Relaxed structures from a DFT study of interstitial H at the C core of the Frank partial of vacancy type in SiC (P63mc)

They can include metastable forms and reference structures, such as a clean host or a free molecule. Learned potentials proposed many of the starting structures, and made any amorphous part.

The defect in the dipole's cell (C360HSi360, net moment 1 μB), relaxed in r2SCAN:
721
Lattice="15.9459 -19.0004 0.0069 16.0182 19.0004 0.1043 0 0 12.3107" pbc="T T T"
C 15.939 -9.073 0.032
C 14.206 -6.493 0.037
C 5.378 4.87 0.031
Si 21.263 -10.881 0.055
C 21.255 -8.994 0.058
Si 19.476 -8.432 0.053
Si 24.8 -8.043 0.067
C 19.486 -6.545 0.069
Si 15.99 -5.931 0.059
Si 21.241 -5.864 0.075
C 16.044 -4.062 0.089
C 21.259 -3.999 0.092
Si 12.581 -3.353 0.072
Si 17.806 -3.438 0.101
C 17.887 -1.565 0.139
C 12.752 -1.53 0.146
Si 16.149 -0.938 0.142
Si 21.364 -0.912 0.146
C 8.976 2.837 0.122
C 14.291 3.404 0.145
C 19.49 3.423 0.148
Si 10.729 3.732 0.139
Si 21.245 3.993 0.143
Si 16.03 4.054 0.14
C 10.683 5.592 0.111
Si 7.113 5.74 0.076
C 16.008 5.929 0.117
C 21.272 5.854 0.105
Si 12.454 6.367 0.112
Si 17.768 6.573 0.111
C 7.125 7.65 0.071
C 12.466 8.247 0.094
C 17.768 8.467 0.09
Si 10.658 8.675 0.086
Si 15.991 9.079 0.09
C 10.664 10.558 0.068
Si 11.056 -0.895 0.171
H 7.192 -0.21 0.213
C 11.083 0.899 0.224
C 16.132 0.928 0.173
Si 14.396 1.544 0.177
Si 19.54 1.552 0.211
C 21.276 0.917 0.296
Si 9.275 0.992 0.283
C 25.255 0.463 1.349
Si 7.998 -5.256 1.438
C 8.051 -3.378 1.35
C 16.769 -16.747 1.5
C 18.607 -14.19 1.548
C 13.226 -14.037 1.513
Si 15.024 -13.485 1.53
C 9.729 -11.1 1.518
Si 13.284 -10.824 1.54
C 7.948 -8.389 1.495
Si 11.519 -8.155 1.532
C 11.533 -6.277 1.541
C 6.178 -5.669 1.48
C 2.638 -2.888 1.466
Si 4.477 -2.28 1.458
Si 24.232 -1.104 1.54
C 4.437 -0.332 1.509
Si 0.767 0.329 1.458
Si 27.179 0.532 1.488
Si 2.648 2.889 1.514
Si 20.393 -13.499 1.568
C 15.039 -11.568 1.552
C 20.396 -11.575 1.585
Si 18.603 -10.988 1.574
C 18.599 -9.091 1.586
C 13.27 -8.934 1.552
C 23.926 -8.749 1.605
Si 16.832 -8.455 1.578
Si 22.12 -8.304 1.601
C 16.851 -6.567 1.597
C 22.122 -6.436 1.611
Si 18.616 -5.935 1.61
Si 13.351 -5.84 1.578
Si 23.869 -5.711 1.602
C 18.655 -4.063 1.635
C 13.417 -3.993 1.616
C 23.848 -3.891 1.599
Si 15.199 -3.422 1.634
Si 20.404 -3.403 1.638
Si 9.866 -3.05 1.558
Si 25.5 -2.978 1.595
C 29.108 -2.934 1.574
C 30.878 -0.304 1.556
C 6.312 2.365 1.594
C 27.358 2.522 1.573
Si 29.178 3.028 1.592
Si 8.029 3.304 1.65
Si 23.872 3.802 1.579
C 8.022 5.212 1.628
C 23.928 5.648 1.59
Si 25.749 6.004 1.606
Si 9.771 6.089 1.644
Si 20.412 6.512 1.641
C 9.795 7.974 1.628
Si 7.981 8.373 1.61
C 15.121 8.42 1.632
C 20.417 8.395 1.62
Si 23.993 8.723 1.606
Si 13.327 8.937 1.629
Si 18.655 9.083 1.625
C 13.319 10.837 1.609
C 18.645 10.983 1.609
Si 11.511 11.294 1.604
Si 22.206 11.419 1.602
Si 16.861 11.637 1.607
C 11.497 13.21 1.593
C 16.847 13.561 1.591
Si 13.218 14.086 1.586
Si 18.647 14.186 1.586
Si 14.967 16.756 1.568
C 15.301 -1.558 1.68
C 20.499 -1.543 1.678
C 10.054 -1.225 1.72
Si 13.575 -0.926 1.696
Si 18.741 -0.937 1.683
C 13.576 0.918 1.725
C 18.699 0.928 1.739
Si 16.962 1.561 1.714
C 11.672 3.307 1.688
C 16.894 3.438 1.682
C 22.088 3.362 1.686
Si 13.405 3.982 1.68
Si 18.639 4.057 1.682
C 13.367 5.834 1.655
C 18.638 5.933 1.653
Si 15.122 6.533 1.652
C 8.85 -0.173 1.842
Si 11.833 1.491 1.757
Si 22.166 1.517 1.874
Si 6.102 0.465 2.066
C 7.508 -0.74 2.156
Si 7.241 -2.536 2.824
Si 24.474 1.277 2.834
C 14.028 -16.69 3.024
Si 15.858 -16.093 3.042
Si 8.853 -7.858 3.035
C 8.847 -5.965 3.006
Si 5.328 -4.929 3.015
C 5.375 -2.965 2.986
C 1.649 -0.318 3.008
Si 3.454 0.317 3.03
C 15.904 -14.168 3.068
Si 17.702 -13.546 3.088
Si 12.376 -13.297 3.054
C 17.714 -11.628 3.108
C 12.382 -11.385 3.075
Si 15.939 -10.966 3.096
Si 21.26 -10.876 3.133
Si 10.636 -10.572 3.06
C 15.938 -9.073 3.11
C 21.253 -8.991 3.136
C 10.605 -8.684 3.065
Si 14.182 -8.369 3.098
Si 19.474 -8.43 3.131
Si 24.799 -8.043 3.145
C 14.206 -6.493 3.116
C 19.486 -6.544 3.147
C 24.802 -6.172 3.141
Si 15.99 -5.931 3.138
Si 10.675 -5.586 3.078
Si 26.523 -5.271 3.138
C 10.733 -3.727 3.115
Si 22.996 -3.316 3.136
C 26.494 -3.341 3.131
Si 28.155 -2.336 3.108
C 23.161 -1.42 3.11
C 28.05 -0.27 3.051
Si 29.944 0.357 3.092
C 3.549 2.262 3.063
Si 5.352 3.009 3.112
C 24.692 3.095 3.097
Si 26.537 3.326 3.12
C 5.352 4.931 3.118
C 26.596 5.247 3.142
Si 23.071 6.331 3.14
C 7.123 7.659 3.149
C 23.075 8.205 3.144
C 10.663 10.559 3.145
C 21.307 10.851 3.143
C 15.975 10.982 3.148
Si 14.174 11.55 3.145
Si 19.544 11.596 3.144
C 14.147 13.492 3.128
C 19.539 13.521 3.128
Si 15.927 14.188 3.126
C 15.894 16.117 3.11
Si 17.714 16.754 3.107
Si 21.241 -5.864 3.152
C 16.044 -4.061 3.169
C 21.26 -3.999 3.169
Si 17.805 -3.437 3.179
Si 12.569 -3.349 3.157
C 17.886 -1.565 3.217
C 12.719 -1.524 3.236
Si 16.147 -0.937 3.222
Si 21.365 -0.912 3.223
C 8.961 2.835 3.201
C 14.291 3.405 3.222
C 19.491 3.423 3.225
Si 10.72 3.728 3.218
Si 21.246 3.993 3.22
Si 16.03 4.055 3.217
C 10.679 5.591 3.189
Si 7.108 5.756 3.156
C 16.007 5.929 3.194
C 21.273 5.854 3.182
Si 12.451 6.366 3.19
Si 17.768 6.573 3.188
C 12.465 8.246 3.172
C 17.767 8.466 3.167
Si 10.658 8.676 3.164
Si 21.321 8.96 3.155
Si 15.99 9.078 3.167
Si 11.009 -0.895 3.266
C 11.027 0.897 3.307
C 16.13 0.929 3.251
Si 14.392 1.545 3.256
Si 19.542 1.553 3.288
C 21.278 0.917 3.374
Si 9.198 0.973 3.374
C 8.014 -3.33 4.443
Si 6.047 0.459 4.42
C 25.255 0.463 4.427
Si 7.981 -5.231 4.522
C 2.616 -2.896 4.539
Si 4.439 -2.281 4.532
C 16.754 -16.745 4.585
C 18.6 -14.181 4.632
C 13.226 -14.037 4.591
Si 15.024 -13.485 4.609
C 15.039 -11.568 4.63
C 9.728 -11.1 4.596
Si 13.284 -10.824 4.618
C 13.269 -8.933 4.63
C 7.946 -8.389 4.574
Si 11.519 -8.153 4.61
C 11.532 -6.274 4.62
C 6.172 -5.669 4.557
Si 9.83 -3.025 4.648
Si 24.232 -1.104 4.618
C 4.321 -0.34 4.573
C 30.861 -0.306 4.643
Si 0.738 0.33 4.553
Si 27.178 0.532 4.567
Si 2.629 2.899 4.602
Si 14.961 16.754 4.648
Si 20.381 -13.478 4.663
C 20.391 -11.562 4.671
Si 18.6 -10.983 4.655
C 18.597 -9.087 4.664
C 23.925 -8.747 4.684
Si 16.831 -8.453 4.656
Si 22.12 -8.303 4.68
C 16.851 -6.566 4.674
C 22.121 -6.436 4.689
Si 18.616 -5.935 4.688
Si 13.35 -5.838 4.656
Si 23.869 -5.711 4.68
C 18.656 -4.063 4.712
C 13.414 -3.991 4.694
C 23.848 -3.891 4.676
Si 15.196 -3.421 4.711
Si 20.405 -3.403 4.716
Si 25.5 -2.978 4.673
C 29.104 -2.936 4.653
C 6.268 2.419 4.663
C 27.357 2.521 4.651
Si 29.177 3.028 4.671
Si 8.012 3.312 4.725
Si 23.873 3.802 4.656
C 8.018 5.22 4.704
C 23.928 5.648 4.667
C 13.367 5.834 4.732
C 18.638 5.934 4.731
Si 25.75 6.003 4.683
Si 9.769 6.092 4.721
Si 15.121 6.533 4.729
Si 20.412 6.512 4.718
C 9.794 7.976 4.705
Si 7.98 8.375 4.689
C 15.121 8.42 4.709
C 20.416 8.395 4.698
Si 23.992 8.723 4.684
Si 13.327 8.937 4.707
Si 18.655 9.082 4.701
C 13.319 10.837 4.687
C 18.643 10.982 4.685
Si 11.51 11.294 4.682
Si 22.205 11.42 4.679
Si 16.858 11.635 4.684
C 11.496 13.21 4.671
C 16.841 13.557 4.667
Si 13.216 14.085 4.664
Si 18.638 14.18 4.662
C 15.293 -1.556 4.757
C 20.501 -1.543 4.755
C 9.951 -1.192 4.824
Si 13.565 -0.922 4.772
Si 18.743 -0.936 4.76
C 13.562 0.921 4.797
C 18.701 0.929 4.816
Si 11.814 1.491 4.832
Si 16.963 1.562 4.789
C 11.671 3.308 4.761
C 16.895 3.439 4.759
C 22.088 3.362 4.764
Si 13.404 3.982 4.756
Si 18.64 4.058 4.759
C 8.733 -0.068 4.997
Si 22.167 1.517 4.952
C 7.245 -0.528 5.5
Si 7.171 -2.487 5.909
Si 24.474 1.277 5.912
C 14.025 -16.69 6.105
Si 15.853 -16.092 6.126
C 15.901 -14.167 6.149
Si 12.376 -13.297 6.132
Si 10.635 -10.571 6.137
C 10.602 -8.682 6.142
Si 8.85 -7.852 6.111
C 8.842 -5.955 6.08
Si 5.317 -4.938 6.089
C 5.343 -2.988 6.055
C 1.651 -0.317 6.094
C 28.046 -0.271 6.133
Si 3.466 0.321 6.098
C 3.543 2.261 6.14
Si 17.698 -13.543 6.171
C 17.712 -11.627 6.189
C 12.381 -11.385 6.152
Si 15.938 -10.965 6.175
Si 21.259 -10.874 6.217
C 15.938 -9.072 6.188
C 21.253 -8.989 6.216
Si 14.182 -8.368 6.175
Si 19.474 -8.429 6.209
Si 24.799 -8.042 6.223
C 14.207 -6.493 6.192
C 19.486 -6.543 6.225
C 24.802 -6.171 6.219
Si 15.991 -5.931 6.214
Si 21.241 -5.864 6.23
Si 10.672 -5.579 6.153
Si 26.522 -5.272 6.216
C 16.045 -4.061 6.244
C 21.26 -3.998 6.247
C 10.724 -3.715 6.188
Si 12.563 -3.344 6.231
Si 22.997 -3.316 6.214
C 26.493 -3.342 6.21
Si 28.154 -2.336 6.188
C 23.161 -1.42 6.188
Si 29.938 0.356 6.177
Si 5.352 2.987 6.183
C 24.692 3.095 6.175
Si 26.537 3.325 6.199
C 5.351 4.923 6.202
C 26.596 5.247 6.22
Si 7.105 5.755 6.236
Si 23.071 6.331 6.217
C 7.122 7.659 6.228
C 12.466 8.248 6.249
C 23.074 8.204 6.221
C 17.767 8.466 6.244
Si 10.658 8.677 6.242
Si 21.32 8.96 6.232
Si 15.99 9.078 6.244
C 10.663 10.559 6.224
C 21.305 10.852 6.221
C 15.974 10.982 6.226
Si 14.174 11.55 6.223
Si 19.54 11.593 6.221
C 14.146 13.491 6.206
C 19.531 13.515 6.204
Si 15.926 14.187 6.204
C 15.892 16.116 6.189
Si 17.711 16.756 6.187
Si 17.806 -3.437 6.255
C 17.887 -1.564 6.292
C 12.701 -1.517 6.307
Si 10.986 -0.883 6.34
Si 16.148 -0.936 6.294
Si 21.366 -0.912 6.301
C 16.13 0.929 6.324
Si 14.391 1.547 6.327
C 8.973 2.855 6.27
C 14.292 3.406 6.297
C 19.491 3.424 6.303
Si 10.725 3.735 6.291
Si 21.245 3.993 6.298
Si 16.03 4.056 6.294
C 10.682 5.596 6.265
C 16.008 5.929 6.271
C 21.272 5.854 6.26
Si 12.453 6.368 6.267
Si 17.768 6.573 6.266
C 11.03 0.906 6.392
Si 19.542 1.553 6.365
C 21.278 0.917 6.451
Si 9.204 1.004 6.464
Si 6.302 0.268 7.361
C 8.006 -3.308 7.51
C 25.254 0.463 7.506
C 7.946 -8.389 7.649
C 6.171 -5.668 7.632
Si 7.979 -5.221 7.594
C 2.624 -2.895 7.617
Si 4.453 -2.294 7.594
C 4.456 -0.342 7.563
Si 0.751 0.329 7.632
Si 27.177 0.532 7.647
C 16.759 -16.746 7.665
C 18.601 -14.185 7.711
C 13.225 -14.036 7.67
Si 15.022 -13.485 7.689
Si 20.387 -13.49 7.743
C 15.038 -11.568 7.709
C 9.728 -11.1 7.673
Si 18.601 -10.985 7.734
Si 13.283 -10.823 7.696
C 18.599 -9.089 7.743
C 13.269 -8.933 7.706
Si 16.832 -8.454 7.733
Si 11.519 -8.153 7.685
C 11.533 -6.273 7.691
Si 13.351 -5.838 7.729
Si 9.83 -3.02 7.724
C 29.106 -2.936 7.732
Si 24.232 -1.104 7.696
C 30.867 -0.305 7.725
C 6.322 2.313 7.671
C 27.356 2.521 7.73
Si 2.636 2.894 7.677
Si 23.872 3.802 7.734
C 23.928 5.648 7.745
C 11.497 13.21 7.749
C 16.842 13.558 7.745
Si 13.217 14.085 7.742
Si 18.64 14.179 7.74
Si 14.964 16.755 7.728
C 20.393 -11.569 7.753
C 23.926 -8.748 7.762
Si 22.12 -8.303 7.758
C 16.852 -6.567 7.751
C 22.122 -6.435 7.767
Si 18.617 -5.935 7.765
Si 23.869 -5.711 7.759
C 18.657 -4.063 7.789
C 13.417 -3.991 7.764
C 23.848 -3.891 7.755
Si 15.198 -3.421 7.785
Si 20.405 -3.403 7.793
Si 25.5 -2.978 7.751
C 15.297 -1.557 7.827
C 20.501 -1.543 7.832
Si 13.571 -0.921 7.839
Si 18.743 -0.936 7.836
Si 29.176 3.028 7.751
Si 8.03 3.303 7.789
C 11.677 3.313 7.835
C 16.894 3.439 7.836
C 22.088 3.362 7.842
Si 13.408 3.985 7.832
Si 18.639 4.058 7.837
C 8.022 5.214 7.78
C 13.369 5.836 7.809
C 18.638 5.934 7.808
Si 25.749 6.003 7.761
Si 9.772 6.09 7.798
Si 15.123 6.534 7.807
Si 20.412 6.512 7.796
C 9.795 7.975 7.783
Si 7.981 8.373 7.768
C 15.122 8.421 7.788
C 20.416 8.395 7.776
Si 23.992 8.723 7.761
Si 13.328 8.937 7.784
Si 18.655 9.081 7.78
C 13.319 10.838 7.765
C 18.643 10.981 7.763
Si 11.511 11.294 7.76
Si 22.206 11.42 7.756
Si 16.859 11.635 7.762
C 9.97 -1.191 7.91
C 13.575 0.921 7.869
C 18.7 0.929 7.892
Si 11.833 1.497 7.903
Si 16.963 1.562 7.864
Si 22.166 1.517 8.031
C 8.773 -0.077 8.102
C 7.293 -0.561 8.67
Si 7.196 -2.514 9.012
Si 24.472 1.277 8.991
C 8.847 -5.961 9.148
C 5.356 -2.993 9.132
Si 3.553 0.316 9.138
C 14.028 -16.69 9.184
Si 15.859 -16.092 9.204
C 15.903 -14.168 9.227
Si 17.701 -13.548 9.248
Si 12.375 -13.297 9.21
C 12.381 -11.385 9.23
Si 10.635 -10.572 9.214
C 10.604 -8.683 9.218
Si 8.852 -7.856 9.184
Si 10.676 -5.584 9.225
Si 5.322 -4.941 9.167
C 1.707 -0.318 9.154
C 28.05 -0.27 9.212
C 3.572 2.246 9.204
Si 5.391 2.917 9.227
C 17.712 -11.631 9.267
Si 15.939 -10.967 9.253
Si 21.262 -10.879 9.294
C 15.939 -9.073 9.265
C 21.255 -8.992 9.294
Si 14.183 -8.369 9.252
Si 19.476 -8.431 9.287
Si 24.8 -8.043 9.301
C 14.207 -6.493 9.268
C 19.486 -6.544 9.303
C 24.802 -6.172 9.297
Si 15.991 -5.931 9.291
Si 21.241 -5.864 9.308
Si 26.523 -5.271 9.294
C 16.046 -4.062 9.32
C 21.259 -3.998 9.325
C 10.736 -3.724 9.255
Si 17.807 -3.437 9.332
Si 12.573 -3.348 9.304
Si 22.996 -3.316 9.292
C 26.494 -3.341 9.288
Si 28.156 -2.335 9.266
C 23.16 -1.42 9.266
Si 29.946 0.357 9.256
C 8.988 2.849 9.346
C 24.691 3.095 9.253
Si 26.536 3.326 9.277
C 5.373 4.879 9.264
C 26.595 5.247 9.298
C 10.685 5.595 9.342
Si 7.112 5.743 9.311
C 16.008 5.929 9.349
C 21.272 5.853 9.337
Si 23.07 6.331 9.294
Si 12.455 6.369 9.345
Si 17.768 6.573 9.344
C 7.124 7.652 9.305
C 12.467 8.248 9.327
C 23.074 8.204 9.298
C 17.768 8.466 9.323
Si 10.659 8.676 9.32
Si 21.321 8.96 9.31
Si 15.991 9.079 9.323
C 10.664 10.558 9.302
C 21.306 10.852 9.298
C 15.975 10.983 9.305
Si 14.175 11.551 9.301
Si 19.541 11.592 9.299
C 14.149 13.493 9.284
C 19.534 13.514 9.281
Si 15.93 14.19 9.282
C 15.902 16.12 9.267
Si 17.727 16.756 9.264
C 17.889 -1.565 9.368
C 12.733 -1.524 9.376
Si 11.031 -0.886 9.407
Si 16.151 -0.937 9.369
Si 21.364 -0.912 9.379
C 16.134 0.928 9.401
Si 14.398 1.546 9.403
Si 19.54 1.552 9.443
C 14.293 3.406 9.375
C 19.489 3.423 9.381
Si 10.733 3.735 9.367
Si 21.245 3.993 9.376
Si 16.031 4.055 9.372
C 11.07 0.905 9.462
C 21.276 0.917 9.529
Si 9.256 1.004 9.539
Si 6.357 0.231 10.41
C 8.038 -3.357 10.582
C 4.506 -0.351 10.641
C 25.254 0.463 10.584
C 16.775 -16.748 10.738
C 13.225 -14.036 10.747
C 7.947 -8.39 10.725
C 6.177 -5.669 10.711
Si 7.993 -5.245 10.668
C 2.637 -2.893 10.697
Si 4.472 -2.299 10.674
Si 0.788 0.329 10.702
Si 27.177 0.532 10.724
Si 2.657 2.883 10.748
C 18.61 -14.195 10.784
Si 15.023 -13.485 10.765
Si 20.401 -13.515 10.81
C 15.038 -11.568 10.786
C 20.398 -11.585 10.824
C 9.728 -11.1 10.75
Si 18.605 -10.992 10.809
Si 13.284 -10.824 10.773
C 18.601 -9.093 10.82
C 13.27 -8.934 10.784
C 23.926 -8.75 10.839
Si 16.833 -8.456 10.811
Si 22.121 -8.304 10.835
Si 11.52 -8.155 10.762
C 16.851 -6.568 10.829
C 22.122 -6.436 10.845
C 11.535 -6.277 10.767
Si 18.616 -5.936 10.843
Si 13.353 -5.841 10.806
Si 23.869 -5.711 10.836
C 13.421 -3.993 10.841
C 23.848 -3.891 10.832
Si 9.858 -3.037 10.793
Si 25.5 -2.977 10.829
C 29.11 -2.933 10.809
Si 24.231 -1.104 10.773
C 30.889 -0.303 10.797
C 6.35 2.276 10.753
C 27.357 2.522 10.807
Si 29.177 3.029 10.827
Si 23.872 3.802 10.812
C 23.928 5.648 10.823
Si 25.749 6.004 10.839
Si 7.981 8.37 10.844
Si 23.992 8.722 10.838
C 13.32 10.838 10.843
C 18.644 10.982 10.842
Si 11.512 11.295 10.838
Si 22.206 11.419 10.835
Si 16.86 11.637 10.84
C 11.498 13.211 10.826
C 16.846 13.56 10.824
Si 13.219 14.087 10.82
Si 18.646 14.181 10.819
Si 14.972 16.757 10.804
C 18.655 -4.063 10.867
Si 15.202 -3.422 10.862
Si 20.404 -3.403 10.871
C 15.307 -1.559 10.905
C 20.499 -1.543 10.911
Si 13.585 -0.924 10.917
Si 18.741 -0.937 10.915
C 13.588 0.919 10.949
Si 16.961 1.561 10.944
Si 8.038 3.291 10.866
C 11.677 3.311 10.917
C 16.893 3.438 10.915
C 22.088 3.362 10.919
Si 13.409 3.984 10.912
Si 18.639 4.057 10.915
C 8.025 5.206 10.858
C 13.369 5.836 10.888
C 18.638 5.934 10.887
Si 9.773 6.087 10.876
Si 15.123 6.534 10.885
Si 20.412 6.512 10.874
C 9.796 7.973 10.861
C 15.122 8.421 10.865
C 20.417 8.395 10.853
Si 13.328 8.937 10.862
Si 18.655 9.082 10.858
C 10.046 -1.211 10.963
C 18.699 0.928 10.971
Si 11.851 1.497 10.981
C 8.868 -0.129 11.131
Si 22.165 1.517 11.108
C 7.465 -0.677 11.575
Si 7.238 -2.558 12.074
Si 24.473 1.277 12.068
C 8.853 -5.973 12.228
Si 5.328 -4.935 12.248
C 5.375 -2.977 12.217
C 1.73 -0.317 12.234
Si 3.594 0.32 12.237
C 14.031 -16.689 12.257
Si 15.862 -16.093 12.275
C 15.905 -14.168 12.301
Si 17.704 -13.55 12.32
Si 12.376 -13.297 12.288
C 17.713 -11.632 12.341
C 12.381 -11.385 12.308
Si 15.94 -10.967 12.329
Si 10.637 -10.573 12.292
C 10.606 -8.685 12.296
Si 14.182 -8.369 12.33
Si 8.855 -7.862 12.262
Si 10.681 -5.592 12.304
C 10.747 -3.735 12.333
Si 28.157 -2.334 12.342
C 23.16 -1.42 12.344
C 28.052 -0.269 12.285
Si 29.95 0.357 12.326
C 3.585 2.244 12.286
Si 5.403 2.897 12.315
C 24.691 3.095 12.331
C 15.907 16.122 12.345
Si 17.736 16.759 12.342
C 24.802 -6.172 12.374
Si 26.523 -5.271 12.371
Si 22.996 -3.316 12.37
C 26.495 -3.341 12.365
Si 26.536 3.326 12.354
C 26.595 5.248 12.375
Si 23.071 6.331 12.372
C 23.075 8.205 12.377
Si 21.321 8.96 12.388
C 21.307 10.851 12.377
C 15.976 10.983 12.382
Si 14.176 11.551 12.378
Si 19.543 11.595 12.377
C 14.15 13.494 12.362
C 19.54 13.519 12.361
Si 15.933 14.192 12.36
